Relaxed structures: GaW on amorphous HfO2

The learned potential PET-MAD made the oxide and the electrode by melting and quenching. DFT then relaxed the atoms toward forces of 0.1 eV/Å.

A periodic stack of oxide and electrode (Ga35Hf42O84W35), relaxed in r2SCAN:
196
Lattice="10.5 0 0 0 10.5 0 0 0 26.9911" pbc="T T T"
O 8.813 2.727 0.127
Hf 3.888 5.398 0.122
Hf 5.37 10.311 0.333
O 1.192 1.843 0.835
O 6.962 8.866 0.821
Hf 6.888 6.716 0.959
O 0.131 7.415 1.07
O 8.985 0.422 1.538
O 0.623 4.362 1.482
O 5.518 5.366 1.512
O 3.381 3.938 1.59
O 3.134 6.516 1.678
O 1.829 9.537 1.68
O 4.577 9.131 1.772
Hf 10.324 9.316 1.88
O 5.983 0.803 2.09
O 8.505 6.13 2.164
Hf 1.917 2.907 2.471
Hf 10.463 5.925 2.48
Hf 3.061 8.314 2.738
O 6.499 7.349 2.909
Hf 6.782 9.332 2.898
Hf 4.244 5.101 3.108
O 8.842 8.574 3.127
Hf 9.055 1.557 3.301
O 2.92 1.37 3.406
O 1.175 7.25 3.524
O 0.233 2.751 3.59
O 0.021 10.461 3.598
Hf 4.921 1.404 3.681
O 5.293 3.444 3.744
O 7.795 0.274 4.148
O 7.974 3.053 4.139
O 2.581 4.26 4.063
O 4.131 6.875 4.141
Hf 8.062 6.779 4.223
O 5.233 9.961 4.228
O 9.602 5.309 4.263
O 2.449 9.24 4.555
Hf 1.448 0.589 4.991
O 7.268 8.552 5.093
O 6.6 5.726 5.207
Hf 9.157 9.655 5.335
O 9.893 1.419 5.44
Hf 9.697 3.562 5.417
Hf 6.426 3.618 5.516
O 9.699 7.662 5.456
Hf 1.264 7.794 5.469
O 5.733 1.612 5.614
O 2.384 2.027 5.985
Hf 6.156 9.976 6.046
Hf 2.562 3.963 6.147
Hf 4.649 6.679 6.078
O 4.585 4.546 6.247
O 0.607 9.655 6.193
O 2.641 6.575 6.341
O 0.681 4.389 6.362
O 8.118 3.615 6.717
O 5.048 8.527 6.731
O 8.024 10.203 6.951
Ga 8.986 0.386 8.563
Ga 8.865 2.948 8.559
Ga 2.344 3.397 9.136
Ga 10.466 4.789 9.536
Ga 5.212 6.43 9.463
Ga 4.699 1.9 9.667
Ga 2.386 0.553 9.786
Ga 3.99 8.809 9.84
Ga 7.828 6.215 9.975
Ga 0.332 9.531 10.011
Ga 8.133 8.909 10.3
Ga 7.283 3.426 10.389
Ga 2.06 7.294 10.383
Ga 7.417 0.83 10.821
Ga 4.049 4.535 10.84
W 10.095 7.05 10.939
Ga 0.078 2.703 11.323
Ga 5.814 8.074 11.632
W 2.676 2.501 11.796
Ga 4.505 0.13 11.866
W 1.571 5.059 12.033
W 6.335 5.287 12.068
Ga 9.125 4.71 12.204
W 5.624 2.458 12.272
Ga 1.974 10.038 12.332
W 3.679 6.723 12.423
W 9.854 9.456 12.636
W 8.227 7.34 12.65
W 8.386 2.013 12.964
W 7.074 9.875 13.179
W 1.091 7.623 13.258
Ga 0.51 1.293 13.404
W 4.413 4.239 13.627
W 3.333 1.342 14.013
W 3.865 8.909 14.009
Ga 1.786 3.599 14.136
W 5.828 7.16 14.272
W 7.502 5.031 14.398
W 10.372 5.549 14.373
W 6.223 1.9 14.792
W 8.98 0.235 14.878
W 2.86 6.039 14.866
W 1.272 9.56 15.009
W 8.931 8.032 15.062
W 9.086 2.959 15.268
W 6.339 9.784 15.587
Ga 1.183 1.54 15.975
W 3.737 3.242 15.996
W 3.924 0.306 16.297
W 5.318 5.489 16.312
W 0.937 7.161 16.305
W 3.761 8.058 16.45
W 0.903 4.14 16.581
W 8.933 5.545 16.678
W 6.875 3.428 16.8
W 6.934 7.422 16.756
Ga 7.984 1.047 17.114
Ga 9.973 9.801 17.144
Ga 2.89 5.501 17.584
Ga 1.941 9.748 17.723
W 5.461 1.55 17.897
Ga 5.6 9.348 18.013
Ga 9.326 3.226 18.075
Ga 2.623 2.099 18.212
Ga 9.32 7.689 18.189
Ga 4.85 4.012 18.412
W 0.33 5.593 18.565
Ga 7.214 5.566 18.685
Ga 4.814 6.917 18.771
Ga 1.974 7.592 18.995
O 5.641 1.228 19.9
O 8.452 10.138 20.246
O 0.207 4.924 20.526
O 5.844 8.74 20.547
Hf 4.236 2.45 20.641
O 7.562 6.128 20.683
O 4.875 6.38 20.723
Hf 1.22 3.124 20.774
O 2.999 4.123 20.861
Hf 6.702 10.428 21.023
Hf 10.198 10.219 21.08
O 10.347 1.713 21.254
O 2.675 1.613 21.524
O 1.636 9.641 21.575
Hf 9.285 5.779 21.675
O 5.443 3.694 21.769
O 9.927 8.078 21.787
Hf 6.355 7.349 21.855
Hf 4.054 5.266 22.184
O 8.762 3.877 22.341
O 7.397 1.319 22.403
O 5.001 0.317 22.51
Hf 1.391 7.828 22.501
O 2.319 6.067 22.713
Hf 3.077 0.07 22.778
O 7.128 9.18 22.817
Hf 6.957 3.18 22.918
O 1.033 3.304 22.862
O 9.783 0.013 23.024
O 8.04 6.744 23.221
O 3.152 8.613 23.324
Hf 9.906 2.125 23.407
O 10.451 5.969 23.366
O 5.077 6.748 23.366
O 3.513 4.038 23.82
Hf 9.016 8.614 23.767
Hf 6.578 0.328 24.206
Hf 1.516 4.81 24.224
O 0.599 8.442 24.205
O 5.629 2.214 24.351
O 7.151 4.445 24.45
O 2.645 0.949 24.528
O 8.143 2.023 24.606
O 10.018 3.796 24.769
Hf 8.868 5.616 24.906
Hf 4.126 7.855 24.983
O 8.187 9.915 25.081
Hf 3.818 2.594 25.227
O 5.261 9.579 25.285
O 0.15 1.436 25.476
O 2.7 6.37 25.544
O 9.185 7.508 25.511
O 2.168 3.64 25.923
O 0.317 5.588 25.994
Hf 7.026 3.299 26.105
Hf 0.764 7.617 26.137
O 2.531 8.888 26.07
O 5.033 3.753 26.403
O 5.199 6.864 26.442
Hf 1.839 0.284 26.48
Hf 8.924 0.704 26.473
O 6.769 1.095 26.452
Hf 0.232 3.393 26.704
O 7.786 5.241 26.666
O 3.76 1.026 26.837
O 10.491 9.702 26.779

A periodic stack of oxide and electrode (Ga35Hf42O84W35), relaxed in r2SCAN:
196
Lattice="10.5 0 0 0 10.5 0 0 0 26.7131" pbc="T T T"
O 7.145 8.83 0.21
O 9.844 1.554 0.29
Hf 5.529 3.14 0.348
Hf 8.068 0.265 0.386
O 9.682 7.824 0.368
O 4.5 1.331 0.667
Hf 2.837 7.394 0.905
O 4.21 9.024 0.941
O 7.255 2.036 0.961
O 1.351 5.702 0.994
O 1.908 0.858 1.195
O 3.901 3.712 1.455
O 9.468 10.132 1.801
O 7.236 6.848 1.921
Hf 5.879 8.417 1.882
O 4.443 6.713 1.999
Hf 0.1 1.432 2.132
O 9.696 3.438 2.148
O 6.266 4.153 2.078
Hf 3.281 1.901 2.242
O 1.66 8.293 2.154
O 6.84 10.14 2.275
Hf 10.226 8.302 2.365
Hf 0.522 4.88 2.678
Hf 7.757 3.032 2.839
O 9.657 6.338 2.802
O 1.516 2.872 2.987
Hf 4.534 4.976 2.986
O 2.523 5.382 3.537
O 0.75 0.183 3.738
O 3.683 0.454 3.651
O 9.072 1.492 3.756
O 6.557 1.818 3.937
Hf 7.675 6.572 3.918
O 8.732 8.51 3.914
O 3.962 3.049 3.959
O 6.133 8.076 4.071
Hf 7.689 10.403 4.09
O 8.234 4.501 4.199
O 0.756 7.977 4.437
O 5.785 5.424 4.504
Hf 2.278 9.866 4.841
O 0.564 4.857 4.868
Hf 2.223 3.487 4.969
Hf 4.936 1.365 5.114
O 3.303 8.065 5.089
Hf 2.015 6.507 5.399
O 6.244 10.308 5.441
Hf 10.376 1.068 5.516
O 1.916 1.647 5.557
O 8.709 6.654 5.71
Hf 9.895 8.352 5.834
O 8.923 10.194 5.798
Hf 5.165 8.571 5.909
Hf 9.039 4.58 6.023
O 3.111 4.913 6.075
O 9.89 2.814 6.277
O 0.867 9.864 6.29
O 3.867 10.298 6.256
O 4.926 2.814 6.371
Hf 5.38 4.764 6.501
O 7.297 4.487 6.829
O 5.059 6.793 6.799
O 0.694 7.007 6.846
Ga 3.523 0.196 8.33
Ga 6.441 8.845 8.617
Ga 3.999 6.761 8.652
Ga 1.478 7.079 8.727
Ga 3.829 2.669 8.932
Ga 5.357 4.585 9.409
Ga 1.335 9.716 9.441
Ga 7.759 2.606 9.641
Ga 8.43 10.467 9.816
Ga 5.622 0.777 9.875
Ga 1.014 2.953 10.162
W 4.102 9.018 10.296
Ga 10.11 5.226 10.388
Ga 8.265 7.145 10.475
W 5.557 6.829 10.817
Ga 3.172 4.324 10.995
W 0.444 7.618 11.069
W 7.421 4.677 11.244
W 0.094 0.596 11.309
W 6.587 9.152 11.314
Ga 2.796 1.532 11.396
W 5.289 2.796 11.597
Ga 2.93 6.795 11.665
W 2.212 9.568 12.011
W 7.424 1.372 12.057
W 9.605 3.182 12.077
W 9.089 9.062 12.237
W 4.824 0.256 12.477
W 1.356 4.716 12.929
Ga 5.229 5.191 12.979
W 9.545 6.099 12.974
W 7.168 7.04 13.095
W 4.53 8.118 13.275
Ga 1.215 1.998 13.612
W 3.598 3.175 13.587
W 7.399 3.844 13.679
W 1.558 7.69 13.763
Ga 6.952 9.713 13.934
Ga 0.415 10.039 13.863
W 8.939 1.224 14.177
W 5.871 1.614 14.554
W 3.304 5.921 14.63
W 2.96 10.414 14.625
W 9.908 3.66 14.708
W 9.09 8.487 15.044
W 0.265 6.06 15.303
Ga 5.797 6.94 15.322
W 8.137 5.841 15.544
W 5.183 4.092 15.598
W 1.879 3.875 15.729
W 0.458 0.967 16.035
W 3.553 8.151 16.009
W 1.045 8.657 16.134
W 7.833 3.042 16.199
W 7.724 0.316 16.297
W 3.519 1.918 16.336
Ga 5.194 10.136 16.355
Ga 2.072 6.211 17.251
Ga 7.277 8.246 17.297
Ga 9.929 4.402 17.45
Ga 5.81 1.999 17.458
Ga 2.65 10.236 17.503
Ga 4.613 6.332 17.585
Ga 9.743 7.049 17.669
Ga 9.633 9.645 17.653
Ga 3.581 4.093 17.844
Ga 6.749 4.815 17.794
Ga 9.358 1.772 17.901
Ga 1.458 2.423 18.028
Ga 6.593 6.886 19.336
O 9.2 2.011 19.766
O 1.68 2.213 19.952
Hf 8.588 4.47 20.09
O 5.416 1.954 20.169
O 6.935 9.819 20.177
Hf 3.509 1.343 20.298
Hf 7.433 1.211 20.49
O 5.229 7.491 20.731
O 5.166 4.759 20.798
O 7.811 6.198 20.817
O 2.37 5.291 21.001
O 3.813 10.095 21.033
O 0.729 10.457 21.007
O 7.419 3.274 21.128
O 10.265 4.045 21.135
Hf 0.161 1.843 21.31
O 10.208 7.071 21.444
Hf 5.595 9.336 21.458
Hf 4.025 6.08 21.686
Hf 5.51 3.233 21.942
Hf 0.642 8.82 22.034
O 8.857 1.04 22.073
Hf 0.788 5.512 22.105
O 3.622 2.253 22.168
O 6.297 0.809 22.291
O 2.22 7.516 22.363
Hf 8.273 7.016 22.663
O 6.681 8.573 23.032
O 9.408 8.708 23.088
O 0.954 2.167 23.178
O 4.268 4.496 23.152
O 9.336 5.399 23.291
O 6.787 5.67 23.611
O 4.423 7.047 23.588
Hf 7.694 1.173 23.728
O 6.694 2.939 23.749
O 1.712 4.766 23.792
Hf 2.791 3.034 23.941
O 1.204 9.428 23.893
Hf 2.693 7.928 24.346
O 9.088 2.542 24.488
Hf 8.117 4.33 24.485
O 0.748 6.982 24.624
Hf 5.063 5.486 24.825
O 8.222 7.606 24.904
O 4.215 9.378 24.885
Hf 6.164 8.741 24.978
O 2.462 1.251 25.092
Hf 10.085 8.589 25.067
Hf 0.301 1.624 25.156
O 9.348 10.481 25.229
O 6.783 0.218 25.296
O 4.301 3.6 25.464
O 1.162 3.324 25.743
Hf 0.899 5.285 25.742
O 3.077 6.357 25.763
O 9.322 5.233 26.022
O 5.858 7.01 26.019
O 6.721 4.627 26.064
O 1.988 8.808 26.243
Hf 3.231 10.46 26.401
Hf 7.934 6.677 26.699

A periodic stack of oxide and electrode (Ga35Hf42O84W35), relaxed in r2SCAN:
196
Lattice="10.5 0 0 0 10.5 0 0 0 26.5533" pbc="T T T"
Hf 2.994 9.783 0.147
O 1.245 0.292 0.165
Hf 1.334 3.972 0.4
O 7.993 2.823 0.703
Hf 6.17 9.419 0.817
O 9.756 5.908 1.111
O 4.979 2.658 1.248
O 7.208 5.277 1.18
O 10.43 2.878 1.331
O 1.939 5.792 1.27
O 4.295 0.115 1.424
O 7.499 7.816 1.463
Hf 10.323 0.597 1.55
O 4.495 6.023 1.629
O 10.082 9.036 1.689
Hf 6.711 1.724 1.83
O 2.497 8.624 1.866
O 2.618 3.438 1.966
Hf 0.693 7.359 1.986
Hf 8.827 4.184 2.053
O 7.596 10.359 2.074
O 1.596 0.789 2.536
O 5.364 8.47 2.527
Hf 6.28 6.512 2.599
Hf 3.637 1.729 2.756
Hf 3.238 5.066 3.099
O 8.144 2.408 3.214
Hf 8.519 9.022 3.294
O 5.534 1.274 3.481
O 7.292 4.908 3.595
O 2.184 6.915 3.562
Hf 3.734 8.459 3.602
O 9.856 0.162 3.656
O 9.976 4.663 3.692
O 10.057 7.434 3.789
O 4.501 3.659 3.998
O 4.727 6.415 4.135
O 7.506 7.458 4.054
O 3.534 10.406 4.108
Hf 1.317 0.441 4.487
O 2.46 2.138 4.486
O 2.03 4.717 4.836
Hf 8.685 5.97 4.843
O 7.543 10.21 4.804
Hf 8.537 1.494 5.025
Hf 5.415 0.307 5.25
O 1.462 9.048 5.185
Hf 6.42 3.961 5.265
O 0.037 1.836 5.387
Hf 1.367 7.068 5.423
Hf 0.253 3.869 5.539
O 5.031 8.731 5.452
O 6.689 2.022 5.726
O 8.636 3.758 5.653
Hf 3.348 3.217 5.956
O 6.979 5.834 6.019
O 10.318 5.888 6.112
Hf 5.045 6.792 6.209
O 3.069 6.875 6.303
O 4.243 1.501 6.364
O 4.829 4.565 6.388
O 1.627 3.317 7.1
Ga 9.034 0.986 8.155
Ga 1.447 2.545 8.89
Ga 7.35 7.289 8.903
Ga 10.436 7.36 8.946
Ga 0.679 9.789 9.011
Ga 4.866 6.98 9.204
Ga 2.367 7.969 9.301
Ga 4.59 1.382 9.39
Ga 4.476 9.485 9.54
Ga 4.138 4.667 9.809
Ga 6.942 4.572 9.9
W 8.849 9.399 10.116
Ga 9.472 3.701 10.305
W 10.315 1.2 10.545
Ga 7.055 0.948 10.587
W 8.937 6.253 10.706
W 6.466 8.689 10.993
W 2.371 10.427 10.956
W 2.938 2.474 11.055
Ga 1.105 6.05 11.108
W 5.512 2.959 11.436
W 3.545 7.56 11.615
W 0.372 8.638 11.735
W 5.806 6.168 11.871
W 4.845 0.167 12.169
W 3.201 4.924 12.356
W 7.827 4.657 12.524
W 8.696 10.423 12.502
Ga 1.125 3.42 12.603
Ga 9.2 2.507 12.719
W 8.245 7.717 12.707
W 0.812 0.788 13.029
Ga 5.553 8.447 13.438
Ga 2.681 9.391 13.402
W 6.655 1.686 13.571
W 10.122 5.439 13.58
Ga 1.782 6.952 13.703
W 3.222 1.969 13.808
Ga 5.422 4.149 13.767
Ga 4.348 6.48 14.216
W 10.265 8.774 14.306
W 7.172 6.285 14.567
W 7.509 9.457 14.797
W 9.234 0.969 14.898
W 4.665 0.054 14.975
W 8.012 3.655 14.983
W 2.738 4.41 15.003
W 0.503 2.845 15.092
W 1.502 10.443 15.59
W 5.16 2.613 15.836
W 3.069 8.095 15.882
W 9.849 5.277 15.987
W 5.253 5.203 16.328
W 5.785 8.118 16.354
W 7.068 0.837 16.549
Ga 2.725 2.027 16.511
Ga 8.562 7.546 16.496
Ga 0.514 8.009 16.789
Ga 1.993 6.011 17.089
Ga 9.334 9.963 17.121
Ga 9.228 2.518 17.172
Ga 7.079 3.715 17.565
Ga 1.16 3.776 17.566
Ga 3.611 9.914 17.57
Ga 0.774 0.988 18.031
W 3.794 4.015 17.972
Ga 6.944 6.291 18.075
Ga 4.14 6.968 18.121
Ga 4.992 1.548 18.287
Ga 6.218 9.717 18.505
O 4.138 4.379 19.953
O 4.017 7.391 19.979
O 6.931 6.175 20.051
O 9.529 4.308 20.229
O 1.326 6.319 20.151
O 1.195 9.709 20.398
O 6.712 2.674 20.463
O 6.237 9.238 20.477
Hf 0.946 4.461 20.692
O 2.023 2.763 20.75
Hf 7.704 4.437 20.815
Hf 4.632 2.531 20.886
O 9.217 8.078 20.853
Hf 0.685 7.92 21.044
Hf 0.987 1.028 21.063
Hf 4.234 9.104 21.208
O 3.446 0.557 21.328
Hf 7.387 7.723 21.338
O 9.54 1.163 21.398
Hf 4.13 5.84 21.38
Hf 7.626 1.474 22.001
O 5.559 4.533 22.099
O 2.577 8.252 22.134
O 2.62 4.995 22.313
O 5.337 7.275 22.253
O 5.555 1.475 22.385
O 8.058 5.807 22.481
O 0.233 4.221 22.612
O 7.901 3.266 22.724
O 0.412 7.093 22.933
O 1.604 1.559 23.137
O 7.402 8.487 23.206
O 4.761 9.577 23.172
Hf 3.744 0.841 23.465
O 3.804 2.886 23.709
Hf 1.898 3.67 23.747
O 7.863 0.603 23.834
Hf 6.712 4.662 23.803
Hf 9.834 5.606 23.834
O 0.048 9.622 23.893
Hf 1.814 8.11 24.058
Hf 5.505 8.021 24.237
O 3.594 7.071 24.405
O 2.461 9.956 24.545
Hf 8.672 9.296 24.553
O 9.911 2.427 24.792
Hf 0.617 0.859 24.878
O 6.253 3.117 25.02
O 6.207 6.22 25.024
O 8.396 4.868 25.07
O 0.875 4.965 25.06
O 9.34 7.347 25.057
Hf 8.058 1.975 25.419
O 4.134 0.896 25.488
O 1.993 2.573 25.636
O 7.064 8.594 25.7
Hf 4.424 2.82 25.85
O 3.427 4.627 25.894
O 9.296 0.29 26.068
O 1.837 7.857 26.124
O 4.6 8.434 26.279
Hf 7.967 6.554 26.352
O 6.637 0.751 26.536
Hf 3.428 6.543 26.471

A periodic stack of oxide and electrode (Ga35Hf42O84W35), relaxed in r2SCAN:
196
Lattice="10.5 0 0 0 10.5 0 0 0 26.9026" pbc="T T T"
O 8.748 9.211 0.152
O 4.629 0.988 0.266
Hf 3.353 2.603 0.599
Hf 3.493 7.776 0.591
Hf 7.293 7.854 0.631
O 1.438 1.806 0.887
O 9.159 6.845 0.93
O 4.384 5.974 0.966
O 7.156 0.654 1.073
O 8.728 3.424 1.103
O 0.443 4.929 1.229
O 5.331 8.458 1.212
O 5.591 3.593 1.452
O 1.75 7.043 1.494
O 3.063 9.584 1.518
O 6.895 5.904 1.599
O 0.494 9.987 1.703
Hf 5.11 10.419 1.919
Hf 9.012 10.179 2.022
Hf 7.193 2.452 2.135
Hf 8.942 5.241 2.237
O 3.032 3.993 2.338
O 3.517 1.413 2.548
O 7.547 8.826 2.491
Hf 5.265 5.399 2.848
Hf 1.932 0.141 2.942
Hf 1.761 5.521 2.863
O 8.718 1.329 3.163
O 5.963 1.258 3.319
O 3.582 6.455 3.365
O 7.543 4.026 3.464
O 0.017 4.487 3.55
O 8.874 6.589 3.626
O 4.638 9.581 3.75
O 9.618 9.501 3.933
O 1.426 1.843 4.132
Hf 3.465 2.808 4.164
O 5.844 6.96 4.203
Hf 7.619 7.896 4.317
O 5.149 4 4.415
O 2.066 9.304 4.475
O 1.397 6.801 4.601
Hf 3.846 7.98 4.7
Hf 0.347 3.357 5.051
O 2.29 4.269 5.083
O 7.27 9.758 5.14
Hf 5.461 0.29 5.25
Hf 8.692 0.678 5.152
Hf 7.066 3.627 5.416
O 3.969 1.548 5.527
O 9.038 2.724 5.471
Hf 0.244 8.753 5.47
O 6.884 1.645 5.858
O 8.896 7.781 5.96
O 4.802 9.104 6.243
O 7.782 5.222 6.284
Hf 1.811 5.963 6.318
O 10.174 10.45 6.274
O 0.082 4.845 6.498
O 3.567 6.947 6.506
O 0.613 7.425 7.02
Hf 9.177 6.266 7.182
Ga 4.516 8.118 7.839
Ga 6.153 3.838 8.537
Ga 0.493 2.928 9.022
Ga 6.839 7.036 8.961
Ga 5.507 1.494 9.099
Ga 3.008 2.825 9.245
Ga 3.558 10.237 9.237
Ga 8.477 3.015 9.461
Ga 0.54 5.806 9.523
Ga 9.136 9.225 9.492
Ga 6.784 9.899 9.695
Ga 1.105 0.189 9.793
Ga 2.245 7.529 9.798
Ga 4.057 5.549 10.38
W 4.783 8.001 10.485
Ga 8.924 6.59 10.606
W 6.788 5.049 10.819
W 4.791 3.244 11.134
Ga 1.287 4.13 11.294
W 10.154 1.711 11.369
W 7.099 1.88 11.478
W 0.184 8.477 11.535
W 5.019 0.24 11.641
W 2.582 9.407 11.718
W 6.985 8.229 11.916
W 9.026 4.015 11.976
W 2.507 1.752 12.066
Ga 8.599 10.225 12.112
W 2.646 6.777 12.472
W 5.338 6.019 12.898
W 0.105 6.186 12.868
W 3.31 4.263 13.087
W 8.034 6.24 13.225
Ga 4.662 8.533 13.225
W 6.626 3.804 13.393
Ga 0.595 3.065 13.485
W 0.488 0.247 13.64
Ga 4.73 2.087 13.594
W 8.561 1.791 13.798
Ga 9.409 8.445 13.826
W 3.243 0.063 14.008
W 6.41 0.098 13.994
W 1.646 8.229 14.377
W 9.118 4.28 14.707
Ga 1.701 5.343 14.898
W 6.801 8.081 14.875
W 2.419 2.276 15.145
W 4.099 6.672 15.172
W 4.687 4.087 15.397
W 6.841 5.593 15.72
W 9.827 6.635 15.708
W 9.092 10.178 15.709
W 10.239 2.032 15.834
W 6.852 2.645 15.875
W 4.172 9.107 15.897
W 4.584 1.245 16.244
Ga 1.537 10.298 16.19
Ga 6.618 10.128 16.704
W 1.711 7.278 16.754
Ga 0.588 4.701 17.25
Ga 8.528 4.281 17.327
Ga 8.021 7.711 17.326
Ga 8.39 1.421 17.636
Ga 5.583 7.414 17.588
Ga 3.556 5.555 17.691
Ga 3.707 3.088 17.809
Ga 10.315 8.788 17.752
Ga 1.261 2.222 18.04
Ga 3.998 10.47 18.45
Ga 3.274 8.066 18.718
O 8.578 1.695 19.47
O 0.065 9.467 19.809
Hf 10.3 0.886 20.334
O 7.935 4.584 20.54
O 0.705 6.062 20.698
O 3.153 7.923 20.76
O 2.857 4.313 20.957
O 5.978 9.517 21.026
Hf 7.837 2.755 21.078
O 5.558 6.149 21.128
Hf 0.093 7.86 21.117
O 8.616 7.864 21.337
O 10.029 2.818 21.479
O 8.622 0.489 21.626
O 3.316 0.829 21.59
O 5.865 2.61 21.639
Hf 3.685 6.114 21.612
Hf 3.87 2.775 21.803
Hf 7.405 6.078 21.752
Hf 4.17 9.456 21.818
Hf 0.793 4.484 21.919
O 0.673 0.661 22.14
Hf 7.408 9.399 22.355
O 9.705 5.248 22.856
O 0.751 8.157 22.91
O 1.972 3.066 23.144
O 4.084 7.501 23.119
O 7.967 2.632 23.195
O 4.39 4.227 23.17
O 2.154 5.787 23.17
O 7.006 4.913 23.29
O 7.083 7.59 23.251
Hf 9.591 1.292 23.361
O 5.547 9.657 23.508
Hf 2.157 1.015 23.582
O 2.941 9.68 23.564
O 4.243 1.717 23.787
Hf 5.99 3.064 24.002
O 8.398 10.323 24.072
Hf 2.21 7.819 24.205
Hf 8.74 4.441 24.409
O 0.468 0.503 24.648
Hf 5.635 7.657 24.625
Hf 3.022 4.64 24.772
O 9.813 2.786 24.897
O 6.364 1.357 25.149
Hf 4.668 0.169 25.194
O 4.672 5.903 25.167
O 7.097 3.885 25.566
O 3.917 8.565 25.648
O 2.692 0.78 25.66
O 2.182 6.328 25.712
O 9.971 5.169 25.803
O 4.464 3.523 25.902
O 6.423 9.258 25.904
Hf 7.845 0.237 25.996
O 6.888 6.657 25.962
O 1.102 8.542 26.021
O 1.953 3.606 26.18
Hf 0.976 0.04 26.575
Hf 5.803 5 26.679
O 9.643 1.078 26.889
Hf 10.489 3.153 26.864
Hf 0.41 6.637 26.869
